Relaxed structures: I-42d AgAlS2(101) on Pnma CsPbBr3(010)

4 cells of AgAlS2(101) on 2 of CsPbBr3(010), with [10-1] along [101]; the film is strained by +3.2% and −3.4% in the plane and +0.0% along its normal. The learned potential PET-MAD placed the film on the substrate, for up to three pairs of terminations. DFT then relaxed up to 6 Å on each side of the interface, with the rest of the substrate held and the rest of the film rigid, and the same atoms of each slab alone.

The interface (32 Ag, 32 Al, 48 Br, 16 Cs, 16 Pb and 64 S atoms), relaxed in r2SCAN+rVV10:
208
Lattice="7.9385 8.429 0 -7.9385 8.429 0 0 0 56" pbc="T T F"
Br 3.622 4.257 7.159
Br -7.605 8.458 7.155
Br 0.334 8.458 7.155
Br 3.622 12.686 7.159
Cs -0.029 3.66 7.442
Cs -3.928 7.874 7.442
Cs 4.011 7.874 7.442
Cs -0.029 12.089 7.442
Br -1.514 5.88 9.764
Br -2.453 10.093 9.761
Br 5.485 10.093 9.761
Br -1.514 14.309 9.764
Pb 3.96 4.213 10.082
Pb -7.927 8.424 10.078
Pb 0.011 8.424 10.078
Pb 3.96 12.642 10.082
Br 1.503 2.573 10.551
Br -5.47 6.785 10.551
Br 2.468 6.785 10.551
Br 1.503 11.002 10.551
Br -3.457 4.184 13.113
Cs 0.179 4.796 13.113
Br -0.513 8.398 13.113
Br 7.426 8.398 13.113
Cs -4.148 9.011 13.113
Cs 3.791 9.011 13.113
Br -3.457 12.613 13.113
Cs 0.179 13.225 13.113
Br 1.507 2.561 15.644
Br -5.476 6.776 15.644
Br 2.463 6.776 15.644
Br 1.507 10.99 15.644
Pb 0 0 16.053
Pb -3.969 4.215 16.053
Pb 3.969 4.215 16.053
Pb 0 8.429 16.053
Br -1.507 5.868 16.461
Br -2.463 10.082 16.461
Br 5.476 10.082 16.461
Br -1.507 14.297 16.461
Cs -0.179 3.633 18.992
Br 3.457 4.245 18.992
Cs -3.791 7.847 18.992
Cs 4.148 7.847 18.992
Br -7.426 8.46 18.992
Br 0.513 8.46 18.992
Cs -0.179 12.062 18.992
Br 3.457 12.674 18.992
Br -1.507 5.868 21.523
Br -2.463 10.082 21.523
Br 5.476 10.082 21.523
Br -1.507 14.297 21.523
Pb 0 0 21.931
Pb -3.969 4.215 21.931
Pb 3.969 4.215 21.931
Pb 0 8.429 21.931
Br 1.507 2.561 22.339
Br -5.476 6.776 22.339
Br 2.463 6.776 22.339
Br 1.507 10.99 22.339
Cs 0.172 4.482 24.822
Br 7.36 8.341 24.837
Cs -3.788 8.785 24.753
Cs 3.807 9.146 24.759
Br 3.851 12.753 24.831
Cs 0.047 13.166 24.826
Br -3.7 12.455 25.032
Br -0.15 9.456 25.293
Br -1.714 6.451 26.888
Br 2.182 6.793 26.86
Br -5.841 6.897 27.012
Br -1.954 2.485 27.082
Pb -3.758 4.64 27.832
Pb 0.073 0.317 27.89
Pb -0.018 8.511 28.069
Pb 3.716 4.777 28.358
Br -3.209 9.326 28.37
Br 2.65 10.345 28.569
Br -1.208 14.577 28.642
Br 0.947 3.887 28.732
S 3.662 6.882 30.141
S -0.44 11.027 30.066
S -2.316 4.471 30.249
S -6.299 8.787 30.24
Al -4.154 9.286 30.529
Al 1.7 11.204 30.598
Al -0.168 4.783 30.677
Al 5.806 6.996 30.732
S 2.208 13.394 30.836
S 0.201 7.002 30.895
S 6.21 9.184 30.9
S -3.854 11.469 31.069
Al -3.717 5.441 31.696
Al 2.219 7.529 31.739
Al -1.718 11.764 31.728
Al 0.281 1.194 31.802
S -3.428 7.704 31.995
S 2.407 9.748 32.181
S 0.46 3.403 32.315
S -1.462 13.969 32.274
Ag -1.059 8.062 32.929
Ag 4.86 10.189 32.868
Ag 1.024 14.362 32.879
Ag 2.863 3.886 33.122
S -3.249 4.263 33.577
S 2.747 6.37 33.596
S -7.148 8.415 33.631
S -1.242 10.554 33.584
Ag -4.631 8.394 34.144
Ag -0.832 4.294 34.342
Ag 5.207 6.421 34.31
Ag 1.217 10.602 34.286
S -0.535 6.731 35.035
S 5.418 8.866 35.017
S 1.449 13.041 35.042
S -4.503 10.852 35.082
Al -0.328 0.558 35.483
Al -4.298 4.773 35.483
Al 1.656 6.88 35.483
Al -2.313 11.094 35.483
S 0.014 2.7 36.114
S -3.955 6.915 36.114
S 1.999 9.022 36.114
S -1.97 13.236 36.114
Al 2.111 3.193 36.735
Al -1.858 7.407 36.735
Al 4.096 9.514 36.735
Al 0.127 13.729 36.735
S 2.257 5.423 37.102
S -1.712 9.637 37.102
S 4.242 11.745 37.102
S 0.273 15.959 37.102
Ag -1.359 3.737 38.03
Ag 4.595 5.844 38.03
Ag -5.328 7.952 38.03
Ag 0.626 10.059 38.03
S -1.316 6.232 38.583
S 4.638 8.34 38.583
S -5.286 10.447 38.583
S 0.668 12.554 38.583
Ag 1.144 6.258 39.254
Ag 7.098 8.366 39.254
Ag -2.825 10.473 39.254
Ag 3.129 12.58 39.254
S -0.648 2.369 40.044
S -4.617 6.584 40.044
S 1.337 8.691 40.044
S -2.632 12.905 40.044
Al 1.543 2.545 40.471
Al -2.426 6.759 40.471
Al 3.527 8.867 40.471
Al -0.442 13.081 40.471
S 1.885 4.687 41.101
S -2.084 8.901 41.101
S 3.87 11.009 41.101
S -0.099 15.223 41.101
Al -1.972 3.072 41.722
Al 3.982 5.179 41.722
Al -5.941 7.287 41.722
Al 0.013 9.394 41.722
S -1.825 5.302 42.09
S 4.128 7.41 42.09
S -5.795 9.517 42.09
S 0.159 11.624 42.09
Ag 0.513 5.724 43.018
Ag 6.467 7.831 43.018
Ag -3.457 9.938 43.018
Ag 2.497 12.046 43.018
S -1.43 1.897 43.57
S -5.399 6.112 43.57
S 0.555 8.219 43.57
S -3.414 12.434 43.57
Ag 1.056 1.849 44.274
Ag -2.914 6.063 44.274
Ag 3.04 8.17 44.274
Ag -0.929 12.385 44.274
S 1.184 4.306 45.027
S -2.785 8.521 45.027
S 3.168 10.628 45.027
S -0.801 14.843 45.027
Al 3.378 4.498 45.434
Al -0.591 8.713 45.434
Al 5.362 10.82 45.434
Al 1.393 15.035 45.434
S -2.211 4.515 46.151
S 3.743 6.622 46.151
S -6.18 8.729 46.151
S -0.226 10.837 46.151
Al -0.087 4.932 46.821
Al 5.866 7.039 46.821
Al -4.057 9.147 46.821
Al 1.897 11.254 46.821
S 0.204 7.218 46.961
S 6.158 9.326 46.961
S -3.765 11.433 46.961
S 2.188 13.54 46.961
Ag 0.437 1.908 47.624
Ag -3.532 6.122 47.624
Ag 2.422 8.229 47.624
Ag -1.548 12.444 47.624
Ag 2.428 3.758 48.357
Ag -1.542 7.973 48.357
Ag 4.412 10.08 48.357
Ag 0.443 14.294 48.357
S 0.159 4.078 48.844
S -3.811 8.293 48.844
S 2.143 10.4 48.844
S -1.826 14.614 48.844

The strained slab of I-42d AgAlS2(101) alone (32 Ag, 32 Al and 64 S atoms), relaxed in r2SCAN+rVV10:
128
Lattice="7.9385 8.429 0 -7.9385 8.429 0 0 0 32" pbc="T T F"
S -2.412 4.577 6.621
S 3.542 6.686 6.62
S -6.382 8.792 6.62
S -0.427 10.9 6.619
S 0.089 7.093 7.545
S 6.042 9.201 7.545
S -3.88 11.308 7.545
S 2.073 13.416 7.544
Al -0.553 4.995 7.621
Al 5.401 7.102 7.622
Al -4.523 9.21 7.622
Al 1.431 11.317 7.621
Al 0.205 1.129 8.189
Al -3.764 5.343 8.188
Al 2.191 7.451 8.188
Al -1.778 11.665 8.188
S 0.539 3.38 8.647
S -3.43 7.595 8.646
S 2.524 9.703 8.646
S -1.445 13.916 8.646
Ag 2.912 3.922 9.596
Ag -1.057 8.136 9.595
Ag 4.897 10.244 9.596
Ag 0.928 14.458 9.595
S -3.195 4.28 10.125
S 2.759 6.387 10.126
S -7.164 8.494 10.126
S -1.211 10.602 10.125
Ag -0.697 4.199 10.715
Ag 5.257 6.306 10.715
Ag -4.666 8.413 10.715
Ag 1.288 10.521 10.715
S -0.533 6.656 11.595
S 5.421 8.763 11.595
S -4.502 10.87 11.595
S 1.452 12.977 11.595
Al -0.326 0.548 12.015
Al -4.295 4.763 12.015
Al 1.659 6.87 12.015
Al -2.311 11.085 12.015
S 0.017 2.69 12.645
S -3.953 6.905 12.645
S 2.001 9.012 12.645
S -1.968 13.226 12.645
Al 2.114 3.183 13.266
Al -1.856 7.397 13.266
Al 4.098 9.505 13.266
Al 0.129 13.719 13.266
S 2.26 5.413 13.634
S -1.71 9.627 13.634
S 4.244 11.735 13.634
S 0.275 15.949 13.634
Ag -1.356 3.727 14.562
Ag 4.598 5.834 14.562
Ag -5.326 7.942 14.562
Ag 0.628 10.049 14.562
S -1.314 6.223 15.114
S 4.64 8.33 15.114
S -5.283 10.437 15.114
S 0.671 12.544 15.114
Ag 1.147 6.248 15.786
Ag 7.101 8.356 15.786
Ag -2.823 10.463 15.786
Ag 3.131 12.57 15.786
S -0.645 2.359 16.576
S -4.615 6.574 16.576
S 1.339 8.681 16.576
S -2.63 12.896 16.576
Al 1.545 2.535 17.003
Al -2.424 6.749 17.003
Al 3.53 8.857 17.003
Al -0.439 13.071 17.003
S 1.888 4.677 17.633
S -2.081 8.892 17.633
S 3.872 10.999 17.633
S -0.097 15.213 17.633
Al -1.969 3.062 18.254
Al 3.985 5.17 18.254
Al -5.939 7.277 18.254
Al 0.015 9.384 18.254
S -1.823 5.292 18.622
S 4.131 7.4 18.622
S -5.792 9.507 18.622
S 0.162 11.614 18.622
Ag 0.515 5.714 19.549
Ag 6.469 7.821 19.549
Ag -3.454 9.928 19.549
Ag 2.499 12.036 19.549
S -1.428 1.887 20.102
S -5.397 6.102 20.102
S 0.557 8.209 20.102
S -3.412 12.424 20.102
Ag 1.058 1.839 20.806
Ag -2.912 6.053 20.806
Ag 3.042 8.16 20.806
Ag -0.927 12.375 20.806
S 1.186 4.296 21.558
S -2.783 8.511 21.558
S 3.171 10.618 21.558
S -0.798 14.833 21.558
Al 3.38 4.489 21.966
Al -0.589 8.703 21.966
Al 5.365 10.81 21.966
Al 1.396 15.025 21.966
S -2.209 4.505 22.683
S 3.745 6.612 22.683
S -6.178 8.72 22.683
S -0.224 10.827 22.683
Al -0.085 4.922 23.353
Al 5.869 7.029 23.353
Al -4.054 9.137 23.353
Al 1.899 11.244 23.353
S 0.206 7.209 23.493
S 6.16 9.316 23.493
S -3.763 11.423 23.493
S 2.191 13.53 23.493
Ag 0.439 1.898 24.156
Ag -3.53 6.112 24.156
Ag 2.424 8.22 24.156
Ag -1.545 12.434 24.156
Ag 2.43 3.748 24.889
Ag -1.539 7.963 24.889
Ag 4.415 10.07 24.889
Ag 0.445 14.285 24.889
S 0.161 4.068 25.376
S -3.809 8.283 25.376
S 2.145 10.39 25.376
S -1.824 14.605 25.376

The interface (32 Ag, 32 Al, 48 Br, 16 Cs, 16 Pb and 64 S atoms), relaxed in r2SCAN+rVV10:
208
Lattice="7.9385 8.429 0 -7.9385 8.429 0 0 0 56" pbc="T T F"
Br 1.505 2.503 7.329
Br -5.462 6.724 7.329
Br 2.477 6.724 7.329
Br 1.505 10.932 7.329
Pb 0.044 8.354 7.551
Pb -4.011 12.571 7.551
Pb 3.928 12.571 7.551
Pb 0.044 16.783 7.551
Br -1.63 5.936 8.117
Br -2.333 10.151 8.11
Br 5.606 10.151 8.11
Br -1.63 14.365 8.117
Cs -0.17 3.653 10.428
Br 3.457 4.221 10.381
Cs -3.786 7.87 10.427
Cs 4.153 7.87 10.427
Br -7.423 8.433 10.377
Br 0.515 8.433 10.377
Cs -0.171 12.082 10.428
Br 3.457 12.65 10.381
Br -1.507 5.868 12.974
Br -2.463 10.082 12.974
Br 5.476 10.082 12.974
Br -1.507 14.297 12.974
Pb 0 0 13.382
Pb -3.969 4.215 13.382
Pb 3.969 4.215 13.382
Pb 0 8.429 13.382
Br 1.507 2.561 13.79
Br -5.476 6.776 13.79
Br 2.463 6.776 13.79
Br 1.507 10.99 13.79
Br -3.457 4.184 16.321
Cs 0.179 4.796 16.321
Br -0.513 8.398 16.321
Br 7.426 8.398 16.321
Cs -4.148 9.011 16.321
Cs 3.791 9.011 16.321
Br -3.457 12.613 16.321
Cs 0.179 13.225 16.321
Br 1.507 2.561 18.852
Br -5.476 6.776 18.852
Br 2.463 6.776 18.852
Br 1.507 10.99 18.852
Pb 0 0 19.26
Pb -3.969 4.215 19.26
Pb 3.969 4.215 19.26
Pb 0 8.429 19.26
Br -1.507 5.868 19.669
Br -2.463 10.082 19.669
Br 5.476 10.082 19.669
Br -1.507 14.297 19.669
Cs -0.179 3.633 22.2
Br 3.457 4.245 22.2
Cs -3.791 7.847 22.2
Cs 4.148 7.847 22.2
Br -7.426 8.46 22.2
Br 0.513 8.46 22.2
Cs -0.179 12.062 22.2
Br 3.457 12.674 22.2
Br 5.581 10.146 24.451
Br -1.519 6.008 24.582
Br -1.706 14.226 24.59
Br -2.443 10.105 24.879
Br -5.721 6.496 24.984
Pb 3.737 4.043 25.142
Pb -3.841 4.288 25.081
Pb 0.208 8.51 25.134
Br 1.619 11.022 25.142
Pb -0.169 16.656 25.083
Br 1.327 2.466 25.323
Br 2.652 6.92 25.315
Cs -0.786 12.162 27.741
Cs -4.67 8.152 27.834
Cs 0.64 5.464 27.884
Cs 4.547 9.697 27.861
Br -2.839 4.988 28.119
Br 1.123 9.126 28.209
Br -0.62 15.816 28.272
Br -4.46 11.709 28.419
S 0.09 2.769 29.779
S 4.015 6.995 29.789
S -1.958 9.179 29.808
S 2.003 13.378 29.755
Al -3.839 4.691 30.381
Al 6.134 6.843 30.407
Al 0.131 8.879 30.439
Al 2.196 2.664 30.462
S -1.361 13.15 30.934
S 0.613 6.786 31.017
S -5.335 8.967 31.002
S 4.602 11.029 30.964
Al -1.202 2.16 31.491
Al 2.758 6.383 31.526
Al -3.214 8.504 31.519
Al 0.761 12.709 31.484
S -3.042 6.233 31.801
S 0.945 10.446 31.82
S 6.866 8.344 31.896
S 2.902 4.149 31.97
Ag -2.694 12.01 32.84
Ag -0.786 5.694 32.912
Ag -6.709 7.776 32.86
Ag 3.227 9.935 32.883
S -0.601 3.23 33.395
S 3.38 7.47 33.41
S -2.551 9.544 33.412
S 1.407 13.744 33.394
Ag -4.003 5.358 34.004
Ag -0.027 9.566 34.012
Ag 1.869 3.193 34.102
Ag 5.875 7.424 34.064
S -5.888 9.194 34.841
S -1.917 13.421 34.842
S 0.064 7.124 34.854
S 4.034 11.345 34.855
Al -1.709 2.72 35.279
Al 2.26 6.934 35.279
Al -3.693 9.041 35.279
Al 0.276 13.256 35.279
S 2.603 4.792 35.909
S -3.351 6.899 35.909
S 6.572 9.007 35.909
S 0.618 11.114 35.909
Al -1.254 6.407 36.53
Al -7.208 8.514 36.53
Al 2.715 10.621 36.53
Al -3.239 12.729 36.53
S -1.108 4.177 36.897
S 2.862 8.391 36.897
S -3.092 10.498 36.897
S 0.877 14.713 36.897
Ag 1.23 3.755 37.825
Ag -4.724 5.862 37.825
Ag 5.199 7.97 37.825
Ag -0.755 10.077 37.825
S -0.712 7.582 38.378
S -6.666 9.689 38.378
S 3.257 11.796 38.378
S -2.697 13.903 38.378
Ag -2.221 3.341 39.05
Ag 1.748 7.556 39.05
Ag -4.205 9.663 39.05
Ag -0.236 13.877 39.05
S 1.941 5.123 39.84
S -4.013 7.23 39.84
S 5.91 9.338 39.84
S -0.044 11.445 39.84
Al 0.162 0.733 40.267
Al 4.131 4.947 40.267
Al -1.822 7.055 40.267
Al 2.147 11.269 40.267
S -1.48 4.913 40.897
S 2.489 9.127 40.897
S -3.464 11.234 40.897
S 0.505 15.449 40.897
Al 0.617 4.42 41.518
Al -5.337 6.527 41.518
Al 4.586 8.635 41.518
Al -1.367 10.742 41.518
S 0.763 2.19 41.885
S 4.733 6.405 41.885
S -1.221 8.512 41.885
S 2.748 12.726 41.885
Ag -2.853 3.876 42.813
Ag 1.117 8.09 42.813
Ag -4.837 10.197 42.813
Ag -0.868 14.412 42.813
S 1.159 5.595 43.366
S -4.795 7.702 43.366
S 5.128 9.809 43.366
S -0.826 11.917 43.366
Ag -0.325 1.429 44.07
Ag 3.644 5.644 44.07
Ag -2.31 7.751 44.07
Ag 1.659 11.965 44.07
S -2.181 5.293 44.822
S 1.788 9.508 44.822
S -4.166 11.615 44.822
S -0.197 15.829 44.822
Al 0.013 5.101 45.23
Al -5.941 7.208 45.23
Al 3.982 9.316 45.23
Al -1.972 11.423 45.23
S 0.378 2.977 45.947
S 4.347 7.192 45.947
S -1.607 9.299 45.947
S 2.362 13.514 45.947
Al -3.453 4.667 46.616
Al 0.517 8.882 46.616
Al -5.437 10.989 46.616
Al -1.468 15.204 46.616
S 0.808 6.596 46.757
S -5.146 8.703 46.757
S 4.777 10.81 46.757
S -1.177 12.917 46.757
Ag -0.944 1.37 47.42
Ag 3.026 5.585 47.42
Ag -2.928 7.692 47.42
Ag 1.041 11.906 47.42
Ag -0.938 5.841 48.153
Ag -6.891 7.949 48.153
Ag 3.032 10.056 48.153
Ag -2.922 12.163 48.153
S 2.747 3.414 48.64
S -3.207 5.521 48.64
S 6.716 7.629 48.64
S 0.763 9.736 48.64

The interface (32 Ag, 32 Al, 48 Br, 16 Cs, 16 Pb and 64 S atoms), relaxed in r2SCAN+rVV10:
208
Lattice="7.9385 8.429 0 -7.9385 8.429 0 0 0 56" pbc="T T F"
Br 3.622 4.257 7.1
Br -7.605 8.458 7.095
Br 0.334 8.458 7.095
Br 3.622 12.686 7.1
Cs -0.029 3.66 7.382
Cs -3.928 7.874 7.382
Cs 4.011 7.874 7.382
Cs -0.029 12.089 7.382
Br -1.514 5.88 9.704
Br -2.453 10.093 9.701
Br 5.485 10.093 9.701
Br -1.514 14.309 9.704
Pb 3.96 4.213 10.022
Pb -7.927 8.424 10.018
Pb 0.011 8.424 10.018
Pb 3.96 12.642 10.022
Br 1.503 2.573 10.491
Br -5.47 6.785 10.491
Br 2.468 6.785 10.491
Br 1.503 11.002 10.491
Br -3.457 4.184 13.053
Cs 0.179 4.796 13.053
Br -0.513 8.398 13.053
Br 7.426 8.398 13.053
Cs -4.148 9.011 13.053
Cs 3.791 9.011 13.053
Br -3.457 12.613 13.053
Cs 0.179 13.225 13.053
Br 1.507 2.561 15.584
Br -5.476 6.776 15.584
Br 2.463 6.776 15.584
Br 1.507 10.99 15.584
Pb 0 0 15.993
Pb -3.969 4.215 15.993
Pb 3.969 4.215 15.993
Pb 0 8.429 15.993
Br -1.507 5.868 16.401
Br -2.463 10.082 16.401
Br 5.476 10.082 16.401
Br -1.507 14.297 16.401
Cs -0.179 3.633 18.932
Br 3.457 4.245 18.932
Cs -3.791 7.847 18.932
Cs 4.148 7.847 18.932
Br -7.426 8.46 18.932
Br 0.513 8.46 18.932
Cs -0.179 12.062 18.932
Br 3.457 12.674 18.932
Br -1.507 5.868 21.463
Br -2.463 10.082 21.463
Br 5.476 10.082 21.463
Br -1.507 14.297 21.463
Pb 0 0 21.871
Pb -3.969 4.215 21.871
Pb 3.969 4.215 21.871
Pb 0 8.429 21.871
Br 1.507 2.561 22.279
Br -5.476 6.776 22.279
Br 2.463 6.776 22.279
Br 1.507 10.99 22.279
Cs -0.018 4.726 24.712
Cs -4.179 9.206 24.678
Cs 0.295 13.254 24.685
Br -3.65 4.043 24.849
Br -0.631 8.3 24.777
Cs 3.796 8.761 24.838
Br -3.299 12.857 24.832
Br 7.622 8.432 24.914
Br 1.807 2.775 26.967
Br 1.136 10.589 27.563
Br -4.911 7.282 27.717
Br 1.873 6.704 27.753
Pb 3.542 12.275 27.79
Pb 4.631 4.951 27.9
Pb -0.666 7.945 27.87
Pb -7.446 8.931 27.941
Br 5.283 9.898 27.944
Br -0.509 14.131 28.035
Br -1.506 5.098 28.482
Br -2.796 10.712 28.763
Ag 0.634 4.385 30.008
Ag -0.245 10.793 29.979
Ag -4.504 6.453 30.261
Ag 5.227 8.561 30.281
S 1.175 1.974 30.363
S 4.995 6.176 30.428
S 3.252 12.458 30.507
S -0.557 8.327 30.572
Ag -4.378 10.592 31.078
Ag -2.27 4.276 31.218
Ag -0.623 14.738 31.311
Ag 1.621 8.206 31.747
S 1.858 5.722 31.879
S -0.029 12.289 31.94
S -3.97 8.135 31.955
S 5.932 10.207 31.975
Al 0.214 1.526 32.301
Al 4.058 5.688 32.361
Al -1.766 7.885 32.365
Al 2.162 12.107 32.391
S 0.533 16.219 32.944
S -3.46 11.98 32.987
S -1.49 5.734 33.073
S 2.539 9.982 33.1
Al 0.6 5.142 33.64
Al -5.298 7.322 33.589
Al 4.635 9.396 33.619
Al -1.352 11.52 33.599
S 0.772 2.921 34.008
S 4.711 7.158 33.977
S -1.202 9.31 34.031
S 2.762 13.54 34.023
Ag 1.132 8.797 34.93
Ag -4.804 10.922 34.919
Ag -0.848 15.148 34.89
Ag -2.857 4.583 34.952
S 1.199 6.331 35.479
S -4.755 8.438 35.479
S 5.168 10.545 35.479
S -0.786 12.653 35.479
Ag -0.31 2.091 36.151
Ag 3.659 6.305 36.151
Ag -2.295 8.412 36.151
Ag 1.675 12.627 36.151
S -2.102 5.98 36.941
S 1.867 10.194 36.941
S -4.087 12.301 36.941
S -0.117 16.516 36.941
Al 0.089 5.804 37.368
Al -5.865 7.911 37.368
Al 4.058 10.018 37.368
Al -1.896 12.126 37.368
S 0.431 3.662 37.998
S 4.4 7.876 37.998
S -1.553 9.984 37.998
S 2.416 14.198 37.998
Al 2.528 3.17 38.619
Al -3.426 5.277 38.619
Al 6.497 7.384 38.619
Al 0.543 9.491 38.619
S 0.69 7.261 38.987
S -5.264 9.368 38.987
S 4.659 11.476 38.987
S -1.295 13.583 38.987
Ag -0.942 2.625 39.915
Ag 3.027 6.84 39.915
Ag -2.926 8.947 39.915
Ag 1.043 13.161 39.915
S 3.07 4.344 40.467
S -2.884 6.451 40.467
S 7.039 8.559 40.467
S 1.085 10.666 40.467
Ag -0.423 6.426 41.139
Ag -6.377 8.533 41.139
Ag 3.546 10.64 41.139
Ag -2.408 12.747 41.139
S -0.231 3.993 41.929
S 3.738 8.207 41.929
S -2.215 10.315 41.929
S 1.754 14.529 41.929
Al 1.96 3.817 42.356
Al -3.994 5.924 42.356
Al 5.929 8.032 42.356
Al -0.025 10.139 42.356
S 0.318 7.997 42.986
S -5.636 10.104 42.986
S 4.287 12.211 42.986
S -1.667 14.319 42.986
Al -1.555 3.29 43.607
Al 2.414 7.505 43.607
Al -3.539 9.612 43.607
Al 0.43 13.826 43.607
S 2.561 5.274 43.974
S -3.393 7.382 43.974
S 6.53 9.489 43.974
S 0.576 11.596 43.974
Ag -1.07 6.925 44.955
Ag -7.024 9.032 44.955
Ag 2.9 11.14 44.955
Ag -3.054 13.247 44.955
S -0.968 4.427 45.453
S 3.002 8.641 45.453
S -2.952 10.749 45.453
S 1.017 14.963 45.453
Ag 1.51 4.626 46.217
Ag -4.444 6.733 46.217
Ag 5.48 8.841 46.217
Ag -0.474 10.948 46.217
S 1.686 2.117 46.843
S 5.655 6.331 46.843
S -0.299 8.439 46.843
S 3.67 12.653 46.843
Al -2.061 3.927 47.386
Al 1.908 8.142 47.386
Al -4.046 10.249 47.386
Al -0.076 14.464 47.386
Al 0.135 0.944 47.894
Al 4.104 5.158 47.894
Al -1.85 7.265 47.894
Al 2.12 11.48 47.894
S 2.129 6.056 48.19
S -3.825 8.164 48.19
S 6.098 10.271 48.19
S 0.145 12.378 48.19
S -1.432 5.403 48.905
S 2.537 9.617 48.905
S -3.417 11.725 48.905
S 0.552 15.939 48.905

The strained slab of I-42d AgAlS2(101) alone (32 Ag, 32 Al and 64 S atoms), relaxed in r2SCAN+rVV10:
128
Lattice="7.9385 8.429 0 -7.9385 8.429 0 0 0 32" pbc="T T F"
S 1.148 1.772 6.679
S 5.117 5.987 6.679
S -0.837 8.094 6.679
S 3.132 12.308 6.679
Ag 1.405 4.075 7.103
Ag -4.549 6.182 7.103
Ag 5.375 8.289 7.103
Ag -0.579 10.396 7.103
Ag -2.678 4.197 7.971
Ag 1.292 8.411 7.971
Ag -4.662 10.519 7.971
Ag -0.693 14.733 7.971
S 1.957 5.984 8.401
S -3.997 8.091 8.401
S 5.926 10.198 8.401
S -0.027 12.305 8.401
Al 0.235 1.525 8.672
Al 4.205 5.74 8.672
Al -1.749 7.847 8.672
Al 2.22 12.061 8.672
S -1.452 5.721 9.461
S 2.518 9.935 9.462
S -3.436 12.042 9.461
S 0.533 16.257 9.461
Al 0.643 5.169 10.052
Al -5.311 7.277 10.052
Al 4.613 9.384 10.052
Al -1.341 11.491 10.052
S 0.755 2.942 10.403
S 4.725 7.156 10.403
S -1.229 9.264 10.403
S 2.74 13.478 10.402
Ag -2.856 4.6 11.347
Ag 1.113 8.814 11.347
Ag -4.84 10.922 11.347
Ag -0.871 15.136 11.347
S 1.204 6.33 11.902
S -4.75 8.438 11.902
S 5.173 10.545 11.902
S -0.78 12.652 11.902
Ag -0.304 2.09 12.574
Ag 3.665 6.305 12.574
Ag -2.289 8.412 12.574
Ag 1.68 12.626 12.574
S -2.096 5.979 13.364
S 1.873 10.194 13.364
S -4.081 12.301 13.364
S -0.112 16.515 13.364
Al 0.094 5.803 13.791
Al -5.86 7.911 13.791
Al 4.063 10.018 13.791
Al -1.89 12.125 13.791
S 0.437 3.662 14.421
S 4.406 7.876 14.421
S -1.548 9.983 14.421
S 2.421 14.198 14.421
Al 2.534 3.169 15.042
Al -3.42 5.276 15.042
Al 6.503 7.384 15.042
Al 0.549 9.491 15.042
S 0.695 7.261 15.41
S -5.259 9.368 15.41
S 4.664 11.475 15.41
S -1.289 13.583 15.41
Ag -0.936 2.625 16.337
Ag 3.033 6.839 16.337
Ag -2.921 8.946 16.337
Ag 1.049 13.161 16.337
S 3.075 4.344 16.89
S -2.879 6.451 16.89
S 7.045 8.558 16.89
S 1.091 10.665 16.89
Ag -0.418 6.425 17.562
Ag -6.372 8.532 17.562
Ag 3.551 10.64 17.562
Ag -2.403 12.747 17.562
S -0.225 3.993 18.352
S 3.744 8.207 18.352
S -2.21 10.314 18.352
S 1.759 14.529 18.352
Al 1.965 3.817 18.779
Al -3.989 5.924 18.779
Al 5.934 8.031 18.779
Al -0.019 10.139 18.779
S 0.323 7.997 19.409
S -5.631 10.104 19.409
S 4.293 12.211 19.409
S -1.661 14.318 19.409
Al -1.549 3.29 20.03
Al 2.42 7.504 20.03
Al -3.534 9.611 20.03
Al 0.436 13.826 20.03
S 2.566 5.274 20.398
S -3.388 7.381 20.398
S 6.535 9.488 20.398
S 0.582 11.596 20.398
Ag -1.064 6.925 21.378
Ag -7.018 9.032 21.378
Ag 2.905 11.139 21.378
Ag -3.049 13.246 21.378
S -0.962 4.426 21.876
S 3.007 8.641 21.876
S -2.947 10.748 21.876
S 1.023 14.963 21.876
Ag 1.516 4.626 22.64
Ag -4.438 6.733 22.64
Ag 5.485 8.84 22.64
Ag -0.469 10.947 22.64
S 1.691 2.116 23.265
S 5.661 6.331 23.265
S -0.293 8.438 23.265
S 3.676 12.653 23.265
Al -2.055 3.927 23.809
Al 1.914 8.141 23.809
Al -4.04 10.249 23.809
Al -0.071 14.463 23.809
Al 0.141 0.943 24.317
Al 4.11 5.158 24.317
Al -1.844 7.265 24.317
Al 2.125 11.479 24.317
S 2.135 6.056 24.613
S -3.819 8.163 24.613
S 6.104 10.27 24.613
S 0.15 12.377 24.613
S -1.427 5.403 25.328
S 2.542 9.617 25.328
S -3.411 11.724 25.328
S 0.558 15.939 25.328
